Relaxed point defects in Li2HgSiTe2S2 (C2)

Each is one defect in a periodic cell, named by the atoms that it adds and removes. Nearby atoms may have rearranged, and its site needn't be the most stable one. Unless it was free, the lattice is the bulk crystal's, which may come from another functional.

Hg in place of one S atom (Hg7Li12S11Si6Te12, charge +4), loosely relaxed in r2SCAN:
48
Lattice="-3.9354 8.8601 -5.3645 3.9354 8.8601 5.3645 5.0502 0 -10.3942" pbc="T T T"
Li 2.694 5.76 -12.112
Li 2.819 12.075 -11.916
Te 0.761 7.609 -11.562
Hg 5.006 14.634 -10.383
Hg 4.619 0.661 -9.932
Te 2.867 10.68 -9.647
Te 2.816 4.65 -9.356
Li 1.096 8.716 -9.012
S 5.501 7.338 -8.596
S -0.817 10.048 -8.447
S 5.573 13.191 -8.374
Si 3.792 6.415 -7.796
Si 3.848 12.103 -7.789
S 2.056 7.454 -7.228
S 2.161 13.226 -7.169
Li 6.543 8.866 -7.101
Li 0.383 11.601 -6.989
Li 0.153 5.978 -6.909
Te 4.8 10.641 -5.975
Te 4.767 5.04 -5.863
Te -1.931 7.665 -5.859
Hg 2.556 9.168 -5.254
Hg 2.49 14.831 -5.114
Hg 2.119 2.704 -4.799
Te 6.452 7.135 -4.778
Te 0.423 4.782 -4.478
Te 0.385 10.705 -4.42
Li -1.073 8.724 -3.464
Li 4.753 11.615 -3.415
S 3.02 7.443 -3.242
Li 4.556 5.623 -3.129
S 3.066 13.287 -3.118
Si 1.393 6.267 -2.628
Si 1.336 12.169 -2.604
Si 1.343 0.166 -2.511
Si 7.334 8.785 -2.522
S -0.391 13.307 -2.152
S -0.377 7.165 -1.905
S 5.949 10.17 -1.861
Li 3.948 8.82 -1.526
Te 2.484 4.74 -0.92
Te 2.197 10.705 -0.75
Hg 0.085 3.971 -0.064
Hg 0.004 9.167 -0.076
Te 4.361 7.685 0.962
Li 2.425 5.918 1.654
Li 2.443 11.806 1.754
S 3.62 10.291 3.417

Hg in place of one S atom (Hg7Li12S11Si6Te12, charge -2), loosely relaxed in r2SCAN:
48
Lattice="-3.9354 8.8601 -5.3645 3.9354 8.8601 5.3645 5.0502 0 -10.3942" pbc="T T T"
Hg 2.524 9.468 -13.371
Li 2.686 11.936 -12.187
Li 2.551 5.943 -12.136
Te 0.529 7.668 -11.463
Hg 4.957 8.943 -10.409
Hg 4.922 15.057 -10.335
Te 2.814 4.754 -9.68
Te 2.846 10.668 -9.713
Hg 5.491 3.032 -9.388
Li 0.921 8.776 -9.004
S -1.026 10.209 -8.672
S 5.416 7.258 -8.376
S 5.523 13.269 -8.449
Si 3.584 0.492 -7.98
Si 3.642 6.186 -7.857
Si 3.802 12.158 -7.878
S 1.979 7.396 -7.273
S 2.093 13.218 -7.275
Li 0.184 11.731 -7.208
Li 0.074 5.922 -6.968
Li 6.683 8.8 -6.884
Te -1.843 7.717 -6.137
Te 4.77 10.658 -6.095
Te 4.509 4.662 -5.986
Hg 2.307 2.966 -5.443
Hg 2.562 9.155 -5.382
Hg 2.439 14.998 -5.084
Te 0.436 10.782 -4.576
Te 0.34 4.734 -4.486
Te 6.588 7.64 -4.389
Li -0.309 8.352 -3.915
Li 4.885 11.798 -3.54
Li 4.781 5.826 -3.447
S 2.92 7.421 -3.36
S 2.974 13.213 -3.137
Si 1.15 0.363 -2.612
Si 1.399 6.122 -2.636
Si 1.238 12.139 -2.586
S -0.347 7.119 -1.954
S -0.435 13.3 -2.027
S 5.587 10.155 -1.924
Li 3.799 8.669 -1.506
Te 2.432 4.741 -0.941
Te 2.059 10.621 -0.731
Te 4.098 7.637 1.039
Li 2.177 5.666 1.64
Li 2.429 11.792 1.808
S 3.493 10.371 3.441

Hg in place of one S atom (Hg7Li12S11Si6Te12, charge -4), loosely relaxed in r2SCAN:
48
Lattice="-3.9354 8.8601 -5.3645 3.9354 8.8601 5.3645 5.0502 0 -10.3942" pbc="T T T"
Hg 1.956 10.358 -13.003
Li 2.779 6.095 -12.315
Te 0.622 7.757 -11.646
Li 2.876 12.385 -11.642
Hg 5.161 9.211 -10.114
Hg 5.257 2.837 -9.992
Te 2.87 4.929 -9.857
Te 2.834 10.716 -9.603
Li 0.892 8.766 -9.041
S -0.938 10.231 -8.472
S 5.466 7.305 -8.307
S 5.497 13.165 -8.264
Si 3.702 6.182 -7.89
Si 3.72 12.102 -7.72
S 2.012 7.384 -7.303
S 2.013 13.22 -7.172
Li 0.035 11.822 -6.962
Li 0.202 5.859 -6.775
Li 6.602 8.78 -6.769
Te 4.254 4.474 -6.151
Te -1.734 7.754 -6.043
Te 4.717 10.665 -5.924
Hg 1.615 2.649 -5.681
Hg 2.604 8.962 -5.268
Hg 2.727 14.942 -5.081
Te 6.729 7.059 -4.666
Te 0.511 10.697 -4.457
Te 0.059 5.062 -4.159
Li 4.696 5.591 -3.578
Li -1.157 8.86 -3.572
Li 5.181 11.898 -3.42
S 2.977 7.353 -3.241
Si 7.555 8.952 -3.112
S 3.161 13.177 -3.059
S 5.621 9.707 -2.757
Si 1.264 0.314 -2.579
Si 1.443 12.074 -2.556
Si 1.235 6.389 -2.476
S -0.216 13.284 -2.076
S -0.347 7.624 -1.778
Li 3.993 8.653 -1.5
Te 2.237 4.897 -0.772
Te 2.305 10.67 -0.623
Hg 0.235 14.809 0.08
Te 4.316 7.604 1.015
Li 2.352 5.871 1.769
Li 2.448 11.835 1.907
S 3.456 10.224 3.31

Hg in place of one S atom (Hg7Li12S11Si6Te12, charge +1, atomic moments summing to 0.6 μB), loosely relaxed in r2SCAN:
48
Lattice="-3.9354 8.8601 -5.3645 3.9354 8.8601 5.3645 5.0502 0 -10.3942" pbc="T T T"
Hg 1.491 10.125 -14.337
Li 2.667 5.823 -12.236
Li 2.791 11.813 -12.18
Te 0.727 7.539 -11.338
Hg 4.96 14.864 -10.366
Hg 5.05 9.032 -10.31
Te 2.848 4.705 -9.677
Te 2.831 10.617 -9.69
Li 0.965 8.776 -8.871
S -0.958 10.227 -8.543
S 5.474 7.277 -8.367
S 5.51 13.18 -8.432
Si 3.731 6.187 -7.827
Si 3.775 12.104 -7.846
S 2.014 7.293 -7.245
S 2.079 13.218 -7.244
Li 0.191 11.724 -7.038
Li 0.039 5.929 -6.856
Li 6.606 8.834 -6.829
Te 4.646 4.583 -6.083
Te -1.898 7.754 -6.016
Te 4.698 10.63 -6.019
Hg 2.506 9.073 -5.3
Hg 2.48 3.046 -5.191
Hg 2.467 14.835 -5.096
Te 0.362 10.724 -4.467
Te 0.365 4.712 -4.425
Te 6.633 7.528 -4.357
Li -0.976 8.638 -3.64
Li 4.78 5.701 -3.519
Li 4.926 11.698 -3.473
S 2.997 7.373 -3.319
S 3.036 13.197 -3.102
Si 1.332 6.243 -2.663
Si 1.212 0.351 -2.58
Si 1.295 12.113 -2.565
Si 7.482 8.865 -2.401
S -0.416 13.253 -2.045
S -0.396 7.23 -1.926
S 5.915 10.161 -1.841
Li 3.987 8.733 -1.566
Te 2.43 4.861 -0.883
Te 2.164 10.596 -0.752
Hg 0.183 3.562 -0.09
Te 4.273 7.67 0.992
Li 2.372 5.86 1.739
Li 2.403 11.759 1.735
S 3.468 10.343 3.372

Hg in place of one S atom (Hg7Li12S11Si6Te12, charge -1, atomic moments summing to 0.5 μB), loosely relaxed in r2SCAN:
48
Lattice="-3.9354 8.8601 -5.3645 3.9354 8.8601 5.3645 5.0502 0 -10.3942" pbc="T T T"
Hg 1.427 10.394 -13.59
Li 2.63 5.842 -12.158
Li 2.961 11.943 -12.065
Te 0.605 7.529 -11.348
Hg 5.009 8.911 -10.347
Hg 5.065 15.016 -10.314
Te 2.973 4.629 -9.739
Te 2.878 10.615 -9.724
Li 0.958 8.786 -8.936
S -0.954 10.249 -8.555
S 5.47 7.214 -8.364
S 5.537 13.212 -8.436
Si 3.697 6.108 -7.903
Si 3.817 12.099 -7.864
S 2.014 7.285 -7.323
S 2.102 13.178 -7.278
Li 0.058 5.905 -6.96
Li 0.161 11.771 -7.045
Li 6.69 8.779 -6.827
Te 4.569 4.524 -6.077
Te 4.757 10.6 -6.074
Te -1.763 7.776 -6.014
Hg 2.484 9.123 -5.464
Hg 2.355 2.934 -5.322
Hg 2.418 14.834 -5.099
Te 0.315 4.697 -4.504
Te 0.395 10.727 -4.498
Te 6.626 7.486 -4.358
Li 4.741 5.706 -3.517
S 2.934 7.438 -3.505
Li -1.316 8.933 -3.53
Li 5.025 11.677 -3.507
S 3.094 13.119 -3.135
Si 1.291 6.3 -2.809
Si 1.332 12.097 -2.582
Si 1.234 0.348 -2.542
Si 7.362 8.955 -2.395
S -0.447 7.284 -2.081
S -0.295 13.34 -2.048
S 5.604 10.017 -1.792
Li 3.746 8.564 -1.523
Te 2.551 5.087 -1.049
Te 2.101 10.567 -0.712
Hg 0.807 3.273 0.192
Te 4.241 7.649 1.08
Li 2.322 5.755 1.686
Li 2.415 11.737 1.803
S 3.528 10.346 3.436

Hg in place of one Te atom (Hg7Li12S12Si6Te11, charge +2), loosely relaxed in r2SCAN:
48
Lattice="-3.9354 8.8601 -5.3645 3.9354 8.8601 5.3645 5.0502 0 -10.3942" pbc="T T T"
S 1.563 10.324 -13.69
Li 2.667 5.855 -12.182
Li 2.846 11.634 -12.116
Te 0.779 7.669 -11.325
Hg 5.075 14.916 -10.333
Te 2.91 4.651 -9.645
Te 2.844 10.639 -9.596
Li 0.99 8.774 -8.815
S 5.53 7.307 -8.406
S -0.922 10.181 -8.434
S 5.547 13.194 -8.383
Si 3.69 6.437 -8.156
Si 3.812 0.291 -7.783
Si 3.826 12.118 -7.778
S 2.128 7.334 -7.163
S 2.101 13.198 -7.192
Li 0.13 5.899 -7.035
Li 0.184 11.754 -6.92
Li 6.597 8.836 -6.786
Hg 4.285 4.595 -6.111
Te -1.745 7.648 -6.067
Te 4.758 10.652 -5.938
Hg 2.515 14.951 -5.194
Hg 2.104 2.684 -4.993
Hg 2.589 9.211 -5.011
Te 0.415 4.769 -4.505
Te 0.303 10.658 -4.401
Te 6.834 7.682 -4.289
Li -1.57 8.817 -3.587
Li 4.837 11.777 -3.42
Li 5.036 5.903 -3.302
S 3.051 7.275 -3.242
S 2.955 13.252 -3.194
Si 1.32 6.21 -2.607
Si 1.232 12.169 -2.596
Si 1.251 0.235 -2.525
S -0.424 7.285 -2.047
S -0.488 13.267 -1.988
S 6.012 10.275 -1.87
Li 4.061 8.803 -1.606
Te 2.233 4.72 -0.793
Te 2.198 10.665 -0.801
Hg -0.044 9.149 -0.181
Hg 0.129 3.068 -0.056
Te 4.278 7.706 0.937
Li 2.442 5.848 1.704
Li 2.444 11.771 1.717
S 3.489 10.26 3.351

Hg in place of one Te atom (Hg7Li12S12Si6Te11, charge -2), loosely relaxed in r2SCAN:
48
Lattice="-3.9354 8.8601 -5.3645 3.9354 8.8601 5.3645 5.0502 0 -10.3942" pbc="T T T"
S 1.547 10.381 -13.733
Li 2.691 5.934 -12.343
Li 2.915 11.598 -12.154
Te 0.783 7.735 -11.382
Hg 4.962 3.132 -10.511
Hg 4.73 14.757 -10.382
Hg 5.067 9.09 -10.323
Te 2.835 4.782 -9.836
Te 2.801 10.634 -9.625
Li 0.904 8.796 -8.841
S 5.456 7.37 -8.458
S -1.016 10.127 -8.396
S 5.446 13.155 -8.372
Si 3.816 6.069 -7.793
Si 3.729 12.072 -7.758
Si 3.715 0.489 -7.719
S 1.976 7.217 -7.38
S 2.06 13.209 -7.121
Li 0.037 11.802 -7.021
Li 0.07 5.814 -6.871
Li 6.511 8.726 -6.75
Te -1.967 7.485 -6.05
Te 4.621 10.537 -5.96
Hg 5.654 5.12 -5.933
Hg 2.427 8.81 -5.397
Hg 2.611 14.961 -5.153
Hg 3.312 3.816 -4.677
Te 0.393 10.56 -4.552
Te 0.286 4.755 -4.364
Te 6.72 7.77 -4.125
Li -1.602 8.856 -3.694
Li 5.068 11.764 -3.493
Li 4.825 5.775 -3.312
S 2.951 7.334 -3.178
S 3.085 13.164 -3.222
Si 1.365 12.024 -2.719
Si 1.174 6.274 -2.618
Si 1.221 0.19 -2.523
S -0.364 13.123 -2.196
S -0.479 7.466 -2.015
S 6.051 10.5 -1.691
Li 4.198 8.902 -1.606
Te 2.113 4.775 -0.77
Te 2.207 10.63 -0.793
Te 4.298 7.632 0.909
Li 2.348 5.897 1.746
Li 2.407 11.753 1.76
S 3.402 10.164 3.348

Hg in place of one Te atom (Hg7Li12S12Si6Te11, charge -1, atomic moments summing to 0.5 μB), loosely relaxed in r2SCAN:
48
Lattice="-3.9354 8.8601 -5.3645 3.9354 8.8601 5.3645 5.0502 0 -10.3942" pbc="T T T"
S 1.522 10.262 -13.792
Li 2.691 5.89 -12.272
Li 2.834 11.602 -12.224
Te 0.776 7.682 -11.407
Hg 4.993 9.2 -10.45
Hg 4.987 14.828 -10.356
Te 2.888 4.767 -9.751
Te 2.776 10.706 -9.649
Li 0.963 8.779 -8.863
S 5.523 7.473 -8.553
S -0.954 10.113 -8.388
S 5.491 13.145 -8.364
Si 3.869 6.277 -7.938
Si 3.7 0.316 -7.833
Si 3.753 12.091 -7.761
S 2.081 7.306 -7.301
S 2.073 13.193 -7.1
Li 0.086 11.765 -6.955
Li 0.194 5.819 -6.902
Li 6.551 8.759 -6.775
Te -1.82 7.524 -6.084
Hg 5.066 4.999 -6.042
Te 4.68 10.58 -5.954
Hg 2.493 8.961 -5.251
Hg 2.584 14.968 -5.14
Hg 3.131 3.662 -4.482
Te 0.358 10.626 -4.46
Te 0.277 4.769 -4.368
Te 6.727 7.555 -4.28
Li -1.578 8.819 -3.688
Li 5.011 11.774 -3.457
Li 4.815 5.713 -3.294
S 2.962 7.321 -3.181
S 3.034 13.213 -3.19
Si 1.181 6.276 -2.609
Si 1.302 12.115 -2.633
Si 1.25 0.2 -2.529
S -0.453 13.198 -2.088
S -0.489 7.443 -2.008
S 6.022 10.318 -1.841
Li 4.113 8.868 -1.601
Te 2.137 4.769 -0.778
Te 2.197 10.673 -0.778
Hg -0.018 3.108 -0.08
Te 4.291 7.658 0.922
Li 2.356 5.915 1.735
Li 2.429 11.744 1.779
S 3.45 10.182 3.366

Hg in place of one Li atom (Hg7Li11S12Si6Te12, charge +1), loosely relaxed in r2SCAN:
48
Lattice="-3.9354 8.8601 -5.3645 3.9354 8.8601 5.3645 5.0502 0 -10.3942" pbc="T T T"
S 1.562 10.298 -13.726
Li 2.628 5.853 -12.148
Li 2.637 11.746 -12.098
Te 0.786 7.673 -11.304
Hg 5.014 3.164 -10.436
Hg 5.056 9.096 -10.258
Hg 4.866 14.815 -10.344
Te 2.863 4.726 -9.611
Te 2.834 10.637 -9.588
Li 0.972 8.803 -8.791
S -0.965 10.248 -8.53
S 5.523 7.299 -8.363
S 5.502 13.202 -8.367
Si 3.795 0.281 -7.763
Si 3.797 6.204 -7.787
Si 3.772 12.12 -7.77
S 2.08 7.315 -7.21
S 2.065 13.238 -7.189
Li 0.074 11.85 -7.054
Li 0.236 5.799 -6.939
Li 6.593 8.799 -6.771
Te -1.872 7.477 -6.277
Te 4.705 4.727 -5.947
Te 4.753 10.662 -5.95
Hg 2.526 3.131 -5.189
Hg 2.68 8.962 -5.224
Hg 2.534 14.951 -5.189
Te 0.539 10.739 -4.56
Te 0.33 4.72 -4.42
Te 6.776 7.696 -4.241
Hg -1.352 8.8 -3.894
Li 4.911 5.861 -3.434
Li 4.925 11.755 -3.42
S 2.973 7.319 -3.183
S 2.991 13.222 -3.151
Si 1.231 0.315 -2.633
Si 1.256 6.211 -2.612
Si 1.284 12.126 -2.546
S -0.464 7.313 -1.952
S -0.485 13.17 -2.03
S 6.025 10.265 -1.827
Li 4.088 8.805 -1.594
Te 2.145 4.747 -0.763
Te 2.188 10.606 -0.757
Te 4.265 7.671 0.917
Li 2.401 5.852 1.758
Li 2.387 11.75 1.763
S 3.466 10.257 3.37

Si in place of one S atom (Hg6Li12S11Si7Te12, charge -2), loosely relaxed in r2SCAN:
48
Lattice="-3.9354 8.8601 -5.3645 3.9354 8.8601 5.3645 5.0502 0 -10.3942" pbc="T T T"
Si 1.946 10.047 -13.41
Li 2.588 5.898 -12.102
Li 2.668 12.023 -12.019
Te 0.646 7.592 -11.257
Hg 4.972 8.992 -10.424
Hg 5.033 15.079 -10.36
Hg 5.314 2.888 -9.7
Te 2.87 10.695 -9.69
Te 2.947 4.747 -9.624
Li 0.967 8.855 -8.887
S -0.994 10.263 -8.638
S 5.492 7.334 -8.356
S 5.501 13.255 -8.387
Si 3.831 0.348 -7.755
Si 3.74 6.251 -7.801
Si 3.797 12.111 -7.811
S 2.051 7.416 -7.236
S 2.042 13.156 -7.227
Li 0.191 5.852 -7.06
Li 0.063 11.753 -7.018
Li 6.664 8.797 -6.767
Te -1.737 7.624 -6.296
Te 4.769 10.643 -5.992
Te 4.592 4.811 -5.89
Hg 2.436 3.059 -5.367
Hg 2.577 9.097 -5.22
Hg 2.462 14.864 -5.175
Te 0.343 4.761 -4.493
Te 0.376 10.634 -4.485
Te 6.738 7.666 -4.229
Li -1.255 8.598 -3.796
Li 5.005 11.786 -3.486
Li 4.88 5.884 -3.37
S 2.96 7.36 -3.205
S 3 13.132 -3.189
Si 1.204 0.314 -2.684
Si 1.29 6.183 -2.605
Si 1.239 12.104 -2.606
S -0.447 7.258 -2.026
S -0.415 13.299 -2.048
S 5.884 10.204 -1.89
Li 3.964 8.811 -1.566
Te 2.155 4.695 -0.823
Te 2.111 10.63 -0.736
Te 4.218 7.635 0.883
Li 2.324 5.819 1.677
Li 2.419 11.806 1.781
S 3.484 10.268 3.311

Si in place of one S atom (Hg6Li12S11Si7Te12, charge -1, atomic moments summing to 0.4 μB), loosely relaxed in r2SCAN:
48
Lattice="-3.9354 8.8601 -5.3645 3.9354 8.8601 5.3645 5.0502 0 -10.3942" pbc="T T T"
Si 1.759 10.122 -13.614
Li 2.601 5.923 -12.162
Li 2.851 11.884 -12.037
Te 0.638 7.629 -11.333
Hg 5.03 8.99 -10.364
Hg 5.033 15.017 -10.339
Hg 5.229 2.941 -9.953
Te 2.903 4.78 -9.697
Te 2.872 10.638 -9.637
Li 0.966 8.795 -8.87
S -0.974 10.243 -8.591
S 5.495 13.242 -8.392
S 5.495 7.305 -8.341
Si 3.673 0.286 -7.809
Si 3.743 6.202 -7.829
Si 3.785 12.12 -7.8
S 2.057 7.351 -7.217
S 2.05 13.196 -7.232
Li 0.091 11.773 -7.016
Li 0.118 5.916 -6.947
Li 6.642 8.829 -6.798
Te -1.787 7.723 -6.126
Te 4.636 4.651 -6.016
Te 4.744 10.649 -5.984
Hg 2.435 3.043 -5.28
Hg 2.585 9.046 -5.226
Hg 2.472 14.895 -5.153
Te 0.345 4.745 -4.46
Te 0.444 10.692 -4.484
Te 6.703 7.638 -4.303
Li -1.172 8.772 -3.617
Li 4.872 5.797 -3.488
Li 5.001 11.816 -3.489
S 2.986 7.318 -3.223
S 3.04 13.208 -3.148
Si 1.211 0.327 -2.619
Si 1.296 6.186 -2.6
Si 1.3 12.137 -2.592
S -0.426 7.271 -1.991
S -0.378 13.307 -2.041
S 5.83 10.209 -1.879
Li 3.949 8.766 -1.55
Te 2.177 4.709 -0.808
Te 2.137 10.633 -0.735
Te 4.234 7.645 0.955
Li 2.337 5.825 1.701
Li 2.407 11.803 1.766
S 3.472 10.306 3.316

Si in place of one Te atom (Hg6Li12S12Si7Te11, charge -2), loosely relaxed in r2SCAN:
48
Lattice="-3.9354 8.8601 -5.3645 3.9354 8.8601 5.3645 5.0502 0 -10.3942" pbc="T T T"
S 1.578 10.238 -13.757
Li 2.644 5.839 -12.151
Li 2.488 11.886 -12.183
Te 0.75 7.65 -11.372
Hg 5.019 9.04 -10.369
Hg 4.954 14.875 -10.429
Hg 4.982 3.138 -10.331
Te 2.832 10.657 -9.684
Te 2.875 4.788 -9.606
Li 0.95 8.823 -8.858
S -0.981 10.242 -8.527
S 5.507 7.394 -8.417
S 5.488 13.172 -8.373
Si 3.743 0.295 -7.854
Si 3.755 12.079 -7.8
Si 3.887 6.18 -7.64
S 2.039 7.308 -7.292
S 2.038 13.195 -7.222
Li 0.06 11.76 -6.955
Li 0.151 5.842 -6.879
Li 6.563 8.787 -6.755
Si 5.026 5.017 -6.05
Te -1.802 7.612 -6.105
Te 4.653 10.598 -5.946
Hg 3.16 3.556 -5.291
Hg 2.481 8.888 -5.283
Hg 2.522 14.916 -5.201
Te 0.389 10.596 -4.455
Te 0.437 4.67 -4.407
Te 6.709 7.586 -4.259
Li 4.797 5.753 -3.562
Li -1.53 8.814 -3.638
Li 4.997 11.768 -3.454
S 3.018 13.192 -3.165
S 2.956 7.314 -3.132
Si 1.269 0.281 -2.578
Si 1.22 6.204 -2.6
Si 1.307 12.065 -2.603
S -0.491 7.327 -2.012
S -0.437 13.13 -2.039
S 6.016 10.269 -1.858
Li 4.116 8.803 -1.55
Te 2.136 4.738 -0.725
Te 2.188 10.604 -0.741
Te 4.261 7.612 0.978
Li 2.449 11.781 1.762
Li 2.26 5.805 1.856
S 3.465 10.23 3.37

Si in place of one Li atom (Hg6Li11S12Si7Te12, charge +3), loosely relaxed in r2SCAN:
48
Lattice="-3.9354 8.8601 -5.3645 3.9354 8.8601 5.3645 5.0502 0 -10.3942" pbc="T T T"
S 1.915 10.055 -13.748
Si 0.01 8.97 -13.117
Li 2.627 5.852 -12.218
Li 2.67 11.751 -12.104
Te 0.839 7.584 -11.227
Hg 4.788 14.67 -10.281
Hg 5.009 9.286 -10.066
Te 2.839 4.701 -9.654
Te 2.731 10.703 -9.568
Li 0.923 8.84 -8.772
S -0.955 10.339 -8.478
S 5.463 7.349 -8.407
S 5.474 13.145 -8.337
Si 3.767 6.202 -7.851
Si 3.69 12.138 -7.734
S 1.996 7.245 -7.297
S 1.991 13.269 -7.145
Li 0.119 5.762 -6.993
Li -0.083 11.993 -6.988
Li 6.547 8.825 -6.777
Te -1.85 7.614 -6.074
Te 4.736 4.759 -6.02
Te 4.679 10.67 -5.938
Hg 2.708 8.872 -5.441
Hg 2.621 3.156 -5.201
Hg 2.532 14.926 -5.164
Te 0.366 10.597 -4.558
Te 0.335 4.674 -4.512
Te 6.832 7.679 -4.265
Si -1.387 8.878 -3.912
Li 4.881 5.865 -3.468
Li 4.961 11.695 -3.388
S 2.978 7.435 -3.313
S 2.933 13.094 -3.193
Si 1.243 6.339 -2.872
Si 1.257 0.412 -2.582
Si 1.245 12.054 -2.495
S -0.608 7.546 -2.36
S -0.476 13.174 -2.024
S 6.286 10.258 -1.877
Li 4.28 8.792 -1.58
Te 2.067 5.086 -0.846
Te 2.184 10.499 -0.769
Hg -0.066 3.405 -0.386
Te 4.326 7.687 1.04
Li 2.366 11.72 1.722
Li 2.367 5.925 1.823
S 3.45 10.295 3.403

Si in place of one Hg atom (Hg5Li12S12Si7Te12, charge +2), relaxed in r2SCAN:
48
Lattice="-3.9354 8.8601 -5.3645 3.9354 8.8601 5.3645 5.0502 0 -10.3942" pbc="T T T"
S 1.518 10.435 -14.019
Li 2.574 5.86 -12.188
Li 2.765 11.778 -12.182
Te 0.775 7.831 -11.456
Te 3.104 4.433 -9.801
Te 2.825 10.637 -9.653
Li 1.004 8.786 -8.805
S 5.544 7.246 -8.455
S -0.905 10.301 -8.472
S 5.438 13.215 -8.367
Si 3.681 0.345 -7.952
Si 3.891 6.089 -7.853
Si 3.711 12.12 -7.8
S 2.106 7.108 -7.37
S 2.027 13.264 -7.176
Li 0.13 5.79 -6.897
Li 6.526 8.793 -6.852
Li 0.185 11.731 -6.828
Te 4.739 4.62 -6.006
Te -1.713 7.664 -6.026
Te 4.625 10.55 -6.025
Hg 2.525 3.109 -5.196
Hg 2.525 8.842 -5.196
Hg 2.525 15.04 -5.197
Te 0.311 4.62 -4.388
Te 6.764 7.664 -4.369
Te 0.425 10.55 -4.369
Li 4.865 11.73 -3.566
Li 4.92 5.791 -3.497
Li -1.477 8.793 -3.542
S 3.023 13.264 -3.219
S 2.943 7.108 -3.023
Si 1.339 12.119 -2.594
Si 1.158 6.088 -2.542
Si 1.368 0.345 -2.441
S -0.388 13.215 -2.026
S -0.494 7.246 -1.94
S 5.955 10.302 -1.922
Li 4.046 8.786 -1.589
Te 2.225 10.637 -0.741
Te 1.945 4.434 -0.593
Si -0.001 2.873 0
Hg 0 9.093 0
Hg 0 14.905 0.001
Te 4.275 7.831 1.062
Li 2.475 5.86 1.795
Li 2.285 11.778 1.788
S 3.531 10.435 3.625

One interstitial Li atom (Hg16Li33S32Si16Te32, charge +1), relaxed in r2SCAN:
129
Lattice="15.4461 0 -4.8622 5.0502 11.8135 -10.3942 -5.0502 11.8135 10.3942" pbc="T T T"
S 17.52 13.217 -12.066
Li 15.591 11.755 -11.821
Te 13.697 13.566 -10.994
Hg 11.501 11.994 -10.269
Hg 17.953 9.017 -10.055
Te 9.335 13.57 -9.457
Te 15.797 10.637 -9.302
Te 15.794 16.534 -9.295
Li 7.429 11.76 -8.663
Li 13.948 8.797 -8.505
Li 13.925 14.714 -8.494
S 5.508 13.21 -8.374
S 11.993 10.238 -8.247
S 11.984 16.166 -8.223
Si 3.787 12.112 -7.791
Si 10.285 9.129 -7.706
Si 10.261 15.079 -7.643
S 8.575 10.252 -7.049
S 8.542 16.156 -7.03
S 14.994 7.309 -6.875
Li 6.522 8.822 -6.853
S 14.991 13.22 -6.878
S 14.992 19.124 -6.878
Li 6.582 14.725 -6.796
Li 13.103 5.812 -6.605
Li 13.097 11.721 -6.643
Li 13.062 17.669 -6.621
Te 4.694 10.617 -5.952
Te 4.701 16.522 -5.956
Te 11.149 7.635 -5.803
Te 11.241 13.587 -5.825
Te 11.167 19.472 -5.794
Hg 2.521 14.938 -5.189
Hg 8.977 5.932 -5.018
Li 8.986 9.117 -5.028
Hg 8.977 12.284 -5.025
Hg 8.979 17.909 -5.018
Hg 15.443 3.117 -4.861
Hg 15.434 14.937 -4.85
Hg 15.427 20.846 -4.873
Te 6.815 7.653 -4.259
Te 6.796 19.491 -4.267
Te 6.721 13.608 -4.237
Te 13.268 4.716 -4.088
Te 13.266 10.636 -4.109
Te 13.26 16.54 -4.107
Te 13.265 22.442 -4.095
Li 4.88 5.812 -3.471
Li 4.921 17.669 -3.454
Li 4.886 11.723 -3.432
Li 11.4 2.885 -3.291
Li 11.399 14.724 -3.279
Li 11.385 20.618 -3.289
S 2.982 7.301 -3.179
Li 11.459 8.821 -3.22
S 2.982 13.212 -3.175
S 2.984 19.115 -3.177
S 9.455 4.334 -2.99
S 9.402 10.243 -3.006
S 9.434 16.145 -3.024
S 9.446 22.068 -3.013
Si 1.262 6.199 -2.595
Si 1.262 12.114 -2.595
Si 1.262 18.018 -2.594
Si 7.716 3.239 -2.424
Si 7.709 15.079 -2.408
Si 7.727 20.97 -2.432
Si 7.688 9.13 -2.345
Si 14.176 18.015 -2.265
S 6.004 4.359 -1.854
S 6.006 22.074 -1.853
S 5.984 10.249 -1.808
S 5.992 16.176 -1.831
S 12.475 7.3 -1.658
S 12.467 13.219 -1.68
S 12.462 19.122 -1.679
Li 4.069 2.893 -1.585
Li 4.035 8.799 -1.569
Li 4.056 14.715 -1.581
Li 4.069 20.624 -1.602
Li 10.552 5.843 -1.41
Li 10.553 11.76 -1.413
Li 10.534 17.653 -1.431
Te 2.175 4.704 -0.764
Te 2.163 10.617 -0.76
Te 2.167 16.515 -0.765
Te 2.171 22.42 -0.767
Te 8.63 7.622 -0.564
Te 8.626 13.55 -0.606
Te 8.648 19.468 -0.607
Hg 0.001 9.018 0.016
Hg 6.416 6.065 0.18
Hg 6.455 11.993 0.233
Hg 6.491 17.879 0.178
Hg 12.908 14.93 0.354
Te 4.266 7.674 0.94
Te 4.265 13.586 0.932
Te 4.284 19.455 0.899
Te 10.74 10.626 1.098
Te 10.737 16.537 1.095
Li 2.398 5.841 1.749
Li 2.392 11.756 1.746
Li 2.381 17.658 1.73
Li 8.864 8.811 1.921
Li 8.864 14.707 1.903
S 0.462 7.3 2.018
S 0.454 13.208 2.012
S 0.45 19.105 1.998
S 6.921 10.251 2.194
S 6.922 16.163 2.194
Si -1.256 6.202 2.607
Si -1.263 12.112 2.603
Si 5.194 9.157 2.776
Si 5.205 15.052 2.767
S 3.471 16.157 3.331
S 3.479 10.264 3.353
S 9.94 13.216 3.518
Li 1.546 8.805 3.609
Li 1.533 14.698 3.61
Li 8.01 11.757 3.784
Te -0.354 10.61 4.428
Te -0.358 16.509 4.42
Te 6.107 13.561 4.6
Hg -2.522 9.033 5.228
Hg 3.928 11.973 5.375
Te 1.755 13.58 6.127
Li -0.128 11.757 6.93
S -2.065 13.206 7.215
Si -3.788 12.113 7.799
